Relaxed structures from a DFT study of an O vacancy near the interface of amorphous Al2O3 on amorphous In3GaZn2O8

They can include metastable forms and reference structures, such as a clean host or a free molecule. Learned potentials proposed many of the starting structures, and made any amorphous part.

A reaction's end (Al52Ga10H2In30O157Zn20), relaxed in r2SCAN:
271
Lattice="11 0 0 0 11 0 0 0 26.1985" pbc="T T T"
O 0.434 10.143 0.236
In 8.283 3.526 0.253
O 7.658 9.474 0.251
O 5.581 7.015 0.498
In 2.472 3.652 0.568
Zn 3.52 0.351 0.852
O 9.309 5.128 0.995
Ga 5.757 5.16 1.032
In 3.475 7.166 0.998
Zn 7.492 0.409 1.105
O 5.978 3.167 1.137
H 5.114 9.132 1.053
In 9.508 9.138 1.111
O 1.438 7.815 1.197
H 5.542 9.677 1.349
O 3.856 5.092 1.395
In 0.123 6.1 1.434
Zn 10.934 2.491 1.61
O 9.04 2.181 1.657
O 3.274 2.074 1.921
Zn 1.595 9.86 1.965
O 0.994 3.986 2.271
O 5.995 0.21 2.375
O 9.426 7.484 2.388
O 8.834 10.575 2.526
O 0.814 0.89 2.568
O 6.517 5.641 2.732
Zn 8.444 5.712 2.654
In 5.314 2.134 2.802
O 3.867 7.252 3.061
Zn 4.068 5.165 3.403
In 4.021 9.518 3.407
Ga 10.312 0.132 3.497
Ga 2.305 1.614 3.476
Zn 8.808 2.752 3.505
O 0.531 6.535 3.605
O 0.21 9.476 3.563
O 7.127 2.006 3.989
O 9.394 4.52 3.993
Ga 10.143 7.761 4.102
O 5.926 8.985 4.105
O 4.674 3.54 4.205
In 7.144 10.696 4.193
O 3.587 0.496 4.263
In 0.601 4.452 4.307
Zn 2.278 7.138 4.254
In 6.341 6.959 4.512
O 9.994 1.541 4.588
O 2.62 5.314 4.813
O 1.727 2.621 4.904
O 8.461 7.205 4.979
O 2.883 8.74 5.178
Zn 1.115 9.51 5.334
O 8.783 10.189 5.528
In 6.271 2.942 5.641
O 6.804 5.052 5.661
O 10.789 8.128 5.872
Zn 4.287 0.537 6.049
O 6.316 0.518 6.02
In 8.904 5.033 6.038
In 3.102 3.923 6.199
O 5.112 6.979 6.237
O 0.055 4.879 6.29
In 9.097 1.084 6.445
Zn 1.141 1.603 6.517
O 4.485 2.417 6.626
O 8.1 3.001 6.748
In 8.826 8.442 6.826
O 1.165 10.668 6.83
Zn 0.345 6.602 7.049
In 3.843 8.308 7.088
Zn 5.82 5.536 7.298
O 10.578 1.962 7.524
O 9.318 6.466 7.63
O 4.25 10.338 7.61
O 2.083 2.86 7.73
O 1.746 7.789 7.844
O 7.124 8.76 7.98
In 6.388 10.782 8.021
O 4.136 4.755 8.067
Ga 0.906 9.501 8.2
O 8.324 0.566 8.36
In 3.959 2.573 8.706
In 7.752 2.793 8.846
O 10.148 9.189 8.783
O 5.917 1.738 8.922
O 6.797 4.856 8.892
In 0.351 3.04 9.085
Zn 8.613 5.62 9.23
O 4.326 8.056 9.216
O 9.421 3.874 9.685
Zn 2.276 7.512 9.786
O 1.777 9.684 9.828
In 6.535 8.176 9.907
In 3.913 10.128 9.87
O 3.225 1.105 10.008
In 4.812 5.218 10.038
In 9.262 0.074 10.13
O 6.036 10.217 10.193
Ga 10.147 8.066 10.326
O 10.817 1.379 10.395
O 1.827 3.746 10.374
O 8.491 7.217 10.397
O 0.522 6.916 10.589
Zn 1.457 0.46 10.668
O 4.615 3.268 10.721
Zn 5.943 1.66 10.926
O 7.942 1.668 10.858
O 3.192 6.323 11.045
O 6.003 6.508 11.144
O 9.853 9.528 11.508
Ga 2.98 2.755 11.56
In 9.243 2.932 11.83
In 1.423 5.319 11.823
O 3.711 9.538 12.005
Zn 7.874 6.377 12.123
O 2.083 1.298 12.326
In 4.472 7.485 12.292
O 10.853 3.991 12.397
O 7.941 4.515 12.564
O 5.302 1.234 12.687
O 6.231 8.576 12.674
O 2.886 4.087 12.844
Zn 5.518 10.352 12.776
O 10.007 1.402 13.31
Ga 9.915 8.967 13.286
O 8.694 7.568 13.476
Ga 0.825 1.436 13.615
O 0.619 8.385 13.729
In 2.453 9.473 13.654
O 0.898 5.667 13.992
O 3.398 7.526 14.011
Al 10.956 4.218 14.121
Ga 5.88 2.052 14.205
O 5.675 3.898 14.234
Al 7.532 4.21 14.257
Zn 3.848 4.504 14.349
O 7.689 2.409 14.472
In 7.123 8.498 14.572
O 1.315 10.956 14.597
O 0.923 2.887 14.743
O 6.349 10.451 14.669
O 9.412 9.92 14.817
Al 0.75 7.084 14.935
O 9.432 4.501 14.965
In 9.13 1.074 15.218
O 7.275 5.696 15.339
O 3.052 9.377 15.73
O 10.203 7.239 15.845
O 5.236 1.563 15.93
O 4.047 5.754 15.907
Al 8.974 5.943 15.927
Al 3.636 7.628 15.857
O 5.617 7.672 15.945
O 1.914 6.868 16.217
Al 6.14 0.054 16.288
O 2.996 3.511 16.306
Al 9.764 8.946 16.296
Al 1.81 10.516 16.289
Al 5.773 5.839 16.387
Al 1.218 2.636 16.499
O 8.078 8.466 16.618
O 10.381 2.057 16.704
Al 2.375 5.183 16.704
O 7.82 0.389 16.804
O 2.032 1.134 16.913
Al 4.533 2.856 16.965
O 0.274 9.706 16.963
O 0.638 4.298 17.083
O 5.737 4.167 17.228
Al 9.779 3.559 17.449
O 5.494 9.842 17.4
O 8.887 5.133 17.502
Al 6.54 8.272 17.487
O 8.04 2.862 17.868
O 3.851 7.749 17.867
O 6.63 6.398 17.965
Al 7.272 4.443 18.116
O 2.584 10.245 18.238
Al 7.915 1.202 18.369
Al 4.09 9.402 18.361
O 4.204 2.008 18.462
O 2.546 5.304 18.459
Al 2.532 1.121 18.738
Al 0.828 9.613 18.701
O 1.429 2.571 18.864
Al 2.714 6.963 18.959
Al 1.113 4.371 19.105
O 6.476 0.578 19.206
O 10.181 3.49 19.246
O 1.324 7.989 19.183
O 6.84 8.548 19.244
O 10.159 9.093 19.336
O 9.326 0.879 19.403
O 0.033 5.741 19.512
O 0.788 0.208 19.595
Al 10.886 1.852 19.58
Al 7.219 6.817 19.686
O 7.513 4.733 19.878
Al 5.063 1.517 19.968
Al 9.43 5.038 20.038
Al 10.668 7.437 19.954
O 8.921 6.811 20.078
O 4.54 9.356 20.152
Al 6.391 9.976 20.321
Al 9.484 10.358 20.317
O 3.358 0.855 20.423
O 3.444 6.789 20.552
O 5.93 6.384 20.849
O 5.912 2.822 20.947
O 1.845 4.322 20.914
O 7.977 10.203 21.124
O 0.43 1.915 21.322
Al 6.121 4.638 21.301
Al 4.838 7.759 21.295
O 5.558 0.342 21.427
Al 0.958 0.204 21.496
Al 3.79 10.446 21.533
Al 2.969 5.496 21.639
O 2.062 9.827 21.576
O 0.166 7.425 21.667
O 9.788 4.67 21.751
O 10.415 10.425 21.793
O 6.199 8.745 21.958
Al 1.405 3.096 22.109
O 4.373 4.543 22.177
Al 6.442 1.678 22.273
Al 1.724 8.163 22.419
Al 0.189 5.762 22.57
O 3.659 8.327 22.578
O 8.138 2.134 22.705
Al 7.581 9.485 22.691
O 7.176 4.784 22.807
O 1.966 6.338 22.811
Al 8.72 3.862 22.908
O 2.798 2.378 22.98
O 0.738 4.085 23.342
O 3.972 10.875 23.36
O 1.018 0.427 23.49
Al 4.155 3.388 23.509
O 9.036 8.865 23.51
Al 10.502 10.001 23.486
O 7.04 10.972 23.645
O 5.585 2.345 23.689
Al 2.666 0.871 23.928
O 0.797 8.814 23.904
O 10.191 5.953 24.027
O 5.046 6.416 23.954
Al 8.344 1.183 24.24
Al 6.582 5.737 24.223
Al 4.202 7.884 24.188
Al 5.395 10.746 24.442
Al 9.344 7.377 24.507
O 9.818 0.298 24.618
O 9.309 3.527 24.552
O 5.463 9.026 24.801
Al 10.971 4.203 24.913
O 7.626 7.063 24.852
O 3.998 3.392 25.279
Al 0.496 0.745 25.387
O 2.889 8.06 25.359
O 6.592 4.561 25.541
O 2.308 0.802 25.616
Al 5.627 2.493 25.622
O 7.431 1.719 25.653
Al 1.083 8.473 25.671
O 5.049 0.748 25.84
O 0.383 2.509 25.856
O 10.338 7.815 25.893
Al 6.619 8.186 25.873
O 1.091 5.094 25.995

A reaction's end (Al52Ga10H2In30O157Zn20), relaxed in r2SCAN:
271
Lattice="11 0 0 0 11 0 0 0 26.1985" pbc="T T T"
O 0.654 10.216 0.119
In 8.37 3.478 0.268
O 7.433 9.394 0.279
In 2.51 3.589 0.535
O 5.54 6.992 0.554
Zn 3.543 0.298 0.657
Zn 6.822 0.17 0.842
O 9.333 5.173 0.935
In 3.447 7.224 0.991
H 3.722 9.746 0.955
Ga 5.725 5.114 1.068
O 5.912 3.113 1.158
O 1.358 7.803 1.164
In 9.224 9.038 1.228
O 3.822 5.092 1.413
In 0.179 6.019 1.482
Zn 0 2.464 1.624
O 9.132 2.27 1.735
O 3.236 1.945 1.891
Zn 1.252 9.754 1.96
O 1.036 3.984 2.284
O 5.763 0.031 2.47
O 9.374 7.406 2.467
O 0.768 0.814 2.597
Zn 8.458 5.622 2.632
O 8.746 10.559 2.562
O 6.531 5.578 2.747
In 5.239 2.057 2.822
O 3.874 7.304 3.046
H 2.498 9.671 2.969
Zn 4.048 5.135 3.39
Ga 10.23 0.111 3.528
Ga 2.292 1.5 3.475
Zn 8.777 2.738 3.545
In 4.236 9.47 3.528
O 0.556 6.524 3.628
O 0.049 9.426 3.649
O 7.087 1.927 3.937
O 9.415 4.5 4.017
O 4.674 3.516 4.22
Ga 10.138 7.707 4.168
O 6.094 8.88 4.186
In 7.194 10.67 4.203
O 3.64 0.476 4.277
In 0.624 4.419 4.324
Zn 2.317 7.14 4.271
O 9.953 1.519 4.62
In 6.419 6.85 4.566
O 2.642 5.3 4.814
O 1.741 2.563 4.884
O 8.508 7.131 5.079
O 2.953 8.689 5.268
Zn 1.163 9.444 5.311
In 6.3 2.861 5.637
O 8.798 10.146 5.596
O 6.835 4.968 5.684
O 10.84 8.076 5.931
O 6.327 0.478 6.024
Zn 4.29 0.494 6.085
In 8.94 4.991 6.075
In 3.148 3.871 6.158
O 0.088 4.827 6.312
O 5.17 6.927 6.277
In 9.14 1.028 6.496
Zn 1.18 1.561 6.525
O 4.514 2.376 6.637
O 8.127 2.943 6.758
O 1.195 10.623 6.806
In 8.867 8.404 6.893
Zn 0.385 6.547 7.086
In 3.887 8.238 7.145
Zn 5.854 5.47 7.324
O 10.628 1.897 7.558
O 4.28 10.295 7.637
O 2.11 2.846 7.712
O 9.363 6.414 7.68
O 1.781 7.738 7.888
O 7.157 8.739 8.043
In 6.41 10.752 8.035
O 4.159 4.727 8.083
Ga 0.933 9.458 8.18
O 8.338 0.542 8.399
In 3.976 2.57 8.711
O 10.177 9.155 8.784
O 5.928 1.715 8.921
In 7.764 2.768 8.859
O 6.824 4.817 8.923
In 0.379 3.023 9.086
Zn 8.629 5.593 9.27
O 4.359 8.036 9.268
O 9.444 3.843 9.694
Zn 2.286 7.5 9.823
O 1.79 9.674 9.819
In 3.922 10.124 9.873
O 3.228 1.103 10.013
In 6.558 8.183 9.974
In 4.831 5.205 10.056
In 9.274 0.07 10.168
O 6.041 10.229 10.225
Ga 10.165 8.048 10.334
O 10.827 1.377 10.424
O 1.843 3.726 10.379
O 8.509 7.2 10.423
O 0.537 6.905 10.627
Zn 1.461 0.441 10.665
O 4.633 3.253 10.728
Zn 5.954 1.638 10.923
O 7.948 1.658 10.878
O 3.207 6.301 11.068
O 6.018 6.485 11.176
O 9.863 9.514 11.513
Ga 3 2.722 11.558
In 9.261 2.928 11.829
In 1.441 5.295 11.835
O 3.715 9.534 12.004
Zn 7.891 6.358 12.141
O 2.09 1.271 12.33
In 4.481 7.482 12.297
O 10.854 4.006 12.413
O 7.955 4.5 12.571
O 6.248 8.587 12.647
O 5.286 1.24 12.685
O 2.886 4.048 12.85
Zn 5.519 10.359 12.756
O 10.007 1.4 13.305
Ga 9.921 8.96 13.29
O 8.699 7.561 13.489
Ga 0.825 1.437 13.609
In 2.451 9.485 13.645
O 0.624 8.379 13.724
O 0.928 5.654 14.027
O 3.398 7.543 14.007
Al 10.958 4.222 14.138
Ga 5.881 2.059 14.192
O 5.679 3.905 14.231
Al 7.536 4.209 14.262
Zn 3.847 4.497 14.344
O 7.689 2.41 14.477
In 7.128 8.514 14.558
O 1.293 10.95 14.591
O 0.911 2.878 14.747
O 6.35 10.461 14.654
O 9.407 9.922 14.811
Al 0.755 7.09 14.939
O 9.433 4.506 14.98
In 9.136 1.079 15.214
O 7.273 5.704 15.33
O 3.054 9.398 15.723
O 10.207 7.251 15.846
Al 3.637 7.647 15.846
O 5.234 1.576 15.918
O 4.044 5.769 15.888
Al 8.969 5.963 15.922
O 5.617 7.687 15.925
O 1.917 6.896 16.224
Al 6.141 0.07 16.27
O 2.99 3.526 16.289
Al 9.761 8.956 16.294
Al 1.802 10.527 16.277
Al 5.768 5.854 16.37
Al 1.209 2.646 16.504
O 8.075 8.47 16.609
O 10.372 2.067 16.713
Al 2.371 5.198 16.678
O 7.82 0.4 16.794
O 2.033 1.145 16.894
Al 4.53 2.875 16.944
O 0.266 9.726 16.956
O 0.627 4.317 17.064
O 5.731 4.185 17.217
Al 9.768 3.581 17.434
O 5.49 9.862 17.379
O 8.879 5.158 17.5
Al 6.53 8.289 17.468
O 3.854 7.774 17.843
O 8.031 2.885 17.855
O 6.619 6.418 17.951
Al 7.264 4.467 18.106
O 2.574 10.267 18.232
Al 4.082 9.428 18.334
Al 7.911 1.224 18.353
O 4.194 2.031 18.44
O 2.537 5.322 18.433
Al 2.527 1.144 18.718
Al 0.82 9.64 18.695
O 1.415 2.588 18.828
Al 2.697 6.987 18.912
Al 1.097 4.395 19.075
O 6.465 0.604 19.184
O 10.175 3.516 19.238
O 1.313 8.012 19.161
O 6.824 8.574 19.225
O 10.151 9.119 19.324
O 9.315 0.907 19.396
O 0.022 5.768 19.486
O 0.772 0.228 19.596
Al 10.878 1.874 19.566
Al 7.215 6.848 19.666
Al 5.056 1.55 19.941
O 7.507 4.763 19.867
Al 10.66 7.462 19.933
Al 9.425 5.07 20.027
O 8.914 6.842 20.061
O 4.528 9.395 20.128
Al 6.382 10.011 20.293
Al 9.486 10.387 20.306
O 3.354 0.891 20.401
O 3.442 6.817 20.497
O 5.933 6.426 20.835
O 5.908 2.862 20.904
O 1.835 4.345 20.869
O 7.97 10.217 21.093
Al 4.82 7.794 21.249
O 0.421 1.945 21.307
Al 6.115 4.679 21.27
O 5.559 0.383 21.412
Al 0.943 0.231 21.512
Al 3.776 10.487 21.498
Al 2.957 5.525 21.576
O 0.153 7.45 21.645
O 2.058 9.851 21.558
O 9.769 4.721 21.753
O 10.401 10.447 21.798
O 6.165 8.785 21.934
Al 1.39 3.143 22.079
O 4.379 4.607 22.128
Al 6.435 1.737 22.233
Al 1.709 8.184 22.391
Al 0.178 5.803 22.578
O 3.644 8.309 22.553
Al 7.568 9.486 22.645
O 8.139 2.124 22.694
O 7.16 4.775 22.788
O 1.963 6.351 22.764
O 2.824 2.468 22.909
Al 8.712 3.859 22.884
O 0.719 4.113 23.326
O 3.955 10.917 23.328
O 1.059 0.482 23.465
Al 4.171 3.469 23.476
O 8.993 8.842 23.471
Al 10.452 9.968 23.477
O 5.592 2.405 23.644
O 7.041 10.931 23.651
Al 2.691 0.985 23.864
O 0.769 8.822 23.867
O 5.045 6.372 24.028
O 10.256 6.038 24.074
Al 8.338 1.149 24.226
Al 6.582 5.672 24.236
Al 4.122 7.809 24.162
Al 5.378 10.702 24.368
O 9.294 3.615 24.526
Al 9.309 7.403 24.527
O 9.829 0.284 24.583
O 7.598 7.025 24.849
O 5.356 8.992 24.779
Al 10.969 4.225 24.913
O 4.044 3.453 25.245
Al 0.541 0.791 25.326
O 2.793 7.932 25.299
O 2.373 1.106 25.55
O 7.463 1.74 25.634
Al 5.693 2.586 25.573
O 6.601 4.495 25.566
Al 1.041 8.51 25.645
O 5.194 0.755 25.782
O 0.282 2.517 25.841
Al 6.494 8.092 25.803
O 10.214 8.029 25.897
O 1.124 5.054 26.003

A reaction's end (Al52Ga10H2In30O157Zn20), relaxed in r2SCAN:
271
Lattice="11 0 0 0 11 0 0 0 26.1985" pbc="T T T"
O 7.603 9.453 0.171
O 0.417 10.15 0.24
In 8.301 3.496 0.3
O 5.574 7.049 0.524
In 2.486 3.675 0.572
Zn 6.999 0.184 0.887
Zn 3.527 0.291 0.862
O 9.27 5.168 0.981
In 3.477 7.209 1.019
Ga 5.756 5.156 1.05
In 9.458 9.176 1.101
O 5.963 3.141 1.152
O 1.429 7.831 1.203
O 3.861 5.117 1.394
In 0.107 6.113 1.434
Zn 0.001 2.514 1.613
O 9.144 2.24 1.696
O 3.257 2.053 1.9
Zn 1.558 9.846 1.976
H 6.755 7.878 2.151
O 1.034 4.02 2.273
O 5.807 0.077 2.418
O 9.476 7.49 2.365
H 7.109 8.446 2.473
O 8.769 10.551 2.548
O 0.818 0.878 2.564
O 6.509 5.621 2.749
Zn 8.444 5.729 2.672
In 5.276 2.098 2.804
O 3.929 7.28 3.071
Zn 4.099 5.17 3.409
In 4.115 9.572 3.366
Ga 10.274 0.143 3.459
Ga 2.294 1.621 3.475
Zn 8.804 2.753 3.514
O 0.56 6.553 3.609
O 0.203 9.495 3.558
O 7.107 1.964 3.93
O 9.402 4.529 3.997
Ga 10.163 7.775 4.09
O 4.682 3.529 4.195
In 7.157 10.704 4.212
O 3.58 0.512 4.255
In 0.615 4.478 4.306
Zn 2.319 7.16 4.251
O 5.873 9.045 4.386
O 9.981 1.529 4.587
In 6.324 6.973 4.561
O 2.643 5.326 4.806
O 1.721 2.636 4.897
O 8.461 7.213 4.951
O 2.889 8.777 5.15
Zn 1.12 9.528 5.324
In 6.281 2.925 5.618
O 8.78 10.189 5.555
O 6.809 5.049 5.665
O 10.791 8.139 5.865
Zn 4.3 0.549 6.037
O 6.343 0.583 6.034
In 8.912 5.028 6.038
In 3.101 3.939 6.205
O 5.052 6.912 6.247
O 0.071 4.889 6.291
In 9.11 1.078 6.455
Zn 1.139 1.615 6.511
O 4.484 2.432 6.619
O 8.107 3.001 6.734
In 8.827 8.44 6.817
O 1.147 10.682 6.826
Zn 0.354 6.616 7.036
In 3.855 8.331 7.053
Zn 5.815 5.502 7.307
O 10.578 1.989 7.518
O 9.315 6.467 7.62
O 4.262 10.353 7.596
O 2.084 2.862 7.729
O 1.751 7.802 7.83
O 7.11 8.757 7.955
In 6.396 10.79 8.015
O 4.131 4.742 8.089
Ga 0.904 9.507 8.192
O 8.332 0.572 8.37
In 3.963 2.57 8.701
In 7.757 2.793 8.838
O 10.147 9.191 8.78
O 5.921 1.74 8.924
O 6.802 4.849 8.898
In 0.355 3.046 9.086
Zn 8.615 5.623 9.225
O 4.322 8.067 9.196
O 9.422 3.877 9.684
Zn 2.284 7.513 9.765
O 1.779 9.689 9.819
In 6.528 8.171 9.879
In 3.916 10.131 9.859
O 3.227 1.106 10.005
In 4.811 5.212 10.049
In 9.261 0.079 10.144
O 6.041 10.211 10.186
Ga 10.149 8.069 10.32
O 10.821 1.382 10.392
O 1.828 3.753 10.375
O 8.49 7.223 10.388
O 0.526 6.92 10.579
Zn 1.46 0.462 10.662
O 4.617 3.265 10.729
Zn 5.945 1.669 10.927
O 7.942 1.674 10.863
O 3.193 6.331 11.041
O 6.001 6.518 11.136
O 9.855 9.528 11.509
Ga 2.978 2.76 11.559
In 9.239 2.946 11.825
In 1.422 5.329 11.818
O 3.712 9.545 12.001
Zn 7.868 6.39 12.118
O 2.082 1.301 12.323
In 4.47 7.494 12.287
O 10.85 4.001 12.394
O 7.938 4.527 12.564
O 5.305 1.234 12.687
O 6.228 8.575 12.683
O 2.882 4.095 12.842
Zn 5.521 10.353 12.771
O 10.003 1.407 13.305
Ga 9.914 8.97 13.286
O 8.694 7.57 13.478
Ga 0.82 1.441 13.608
In 2.453 9.48 13.649
O 0.619 8.391 13.73
O 0.898 5.672 13.992
O 3.397 7.533 14.008
Al 10.954 4.225 14.118
Ga 5.88 2.056 14.203
O 5.673 3.903 14.233
Al 7.529 4.217 14.255
Zn 3.847 4.511 14.343
O 7.688 2.417 14.472
In 7.123 8.502 14.575
O 1.311 10.961 14.593
O 0.919 2.891 14.738
O 6.35 10.455 14.669
O 9.41 9.923 14.817
Al 0.749 7.09 14.934
O 9.432 4.506 14.966
In 9.127 1.077 15.212
O 7.273 5.701 15.341
O 3.049 9.383 15.73
O 10.202 7.245 15.846
O 5.234 1.568 15.928
O 4.045 5.759 15.903
Al 8.973 5.949 15.926
Al 3.633 7.633 15.853
O 5.615 7.676 15.948
O 1.912 6.873 16.217
Al 6.138 0.058 16.286
O 2.992 3.516 16.301
Al 9.761 8.951 16.296
Al 1.804 10.521 16.283
Al 5.769 5.844 16.386
Al 1.214 2.64 16.491
O 8.075 8.469 16.621
O 10.378 2.061 16.701
Al 2.373 5.187 16.7
O 7.818 0.393 16.801
O 2.03 1.139 16.909
Al 4.531 2.863 16.958
O 0.272 9.711 16.961
O 0.635 4.3 17.083
O 5.734 4.172 17.226
Al 9.777 3.564 17.444
O 5.492 9.848 17.401
O 8.885 5.139 17.503
Al 6.537 8.275 17.488
O 8.036 2.868 17.865
O 3.848 7.753 17.866
O 6.626 6.401 17.967
Al 7.269 4.449 18.113
O 2.581 10.252 18.239
Al 7.912 1.208 18.363
Al 4.085 9.406 18.355
O 4.202 2.017 18.457
O 2.543 5.307 18.456
Al 2.532 1.129 18.73
Al 0.826 9.615 18.699
O 1.425 2.571 18.864
Al 2.712 6.965 18.956
Al 1.11 4.372 19.1
O 6.472 0.586 19.201
O 10.177 3.492 19.243
O 1.323 7.992 19.186
O 6.831 8.549 19.247
O 10.155 9.091 19.33
O 9.321 0.882 19.398
O 0.032 5.742 19.514
O 0.776 0.206 19.598
Al 10.881 1.854 19.576
Al 7.216 6.818 19.688
O 7.506 4.736 19.878
Al 5.061 1.525 19.962
Al 9.428 5.039 20.038
Al 10.665 7.438 19.953
O 8.918 6.811 20.079
O 4.534 9.361 20.151
Al 6.385 9.984 20.314
Al 9.483 10.361 20.308
O 3.357 0.865 20.415
O 3.447 6.785 20.547
O 5.908 2.825 20.949
O 1.847 4.32 20.91
O 5.933 6.389 20.861
O 7.973 10.205 21.112
O 0.421 1.916 21.32
Al 6.122 4.639 21.299
Al 4.834 7.765 21.292
O 5.556 0.347 21.423
Al 0.945 0.204 21.496
Al 3.784 10.46 21.518
Al 2.966 5.496 21.637
O 2.06 9.834 21.578
O 0.16 7.427 21.668
O 9.782 4.668 21.751
O 10.405 10.421 21.792
O 6.189 8.756 21.966
Al 1.397 3.097 22.104
O 4.372 4.548 22.189
Al 6.444 1.679 22.27
Al 1.715 8.165 22.418
Al 0.183 5.762 22.572
O 3.648 8.313 22.577
O 8.137 2.131 22.708
Al 7.583 9.49 22.678
O 7.17 4.764 22.811
O 1.959 6.336 22.807
Al 8.726 3.857 22.917
O 2.789 2.375 22.974
O 0.732 4.085 23.339
O 3.965 10.883 23.347
O 1.005 0.43 23.487
Al 4.147 3.376 23.505
O 9.026 8.861 23.504
Al 10.491 10.002 23.487
O 7.039 10.968 23.645
O 5.575 2.327 23.691
Al 2.651 0.865 23.916
O 0.787 8.817 23.903
O 10.183 5.95 24.025
O 5.044 6.413 23.998
Al 6.572 5.701 24.225
Al 4.164 7.867 24.191
Al 8.35 1.194 24.252
Al 5.385 10.74 24.409
Al 9.336 7.373 24.5
O 9.816 0.295 24.622
O 9.308 3.508 24.565
O 7.616 7.037 24.825
O 5.405 9.03 24.815
Al 10.975 4.184 24.917
O 3.997 3.37 25.277
Al 0.505 0.736 25.395
O 2.857 8.039 25.358
O 2.334 0.752 25.607
Al 5.646 2.523 25.619
O 6.576 4.534 25.555
O 7.427 1.721 25.662
Al 1.062 8.478 25.675
O 0.427 2.505 25.841
Al 6.587 8.145 25.803
O 5.127 0.705 25.874
O 10.307 7.846 25.888
O 1.076 5.099 25.997
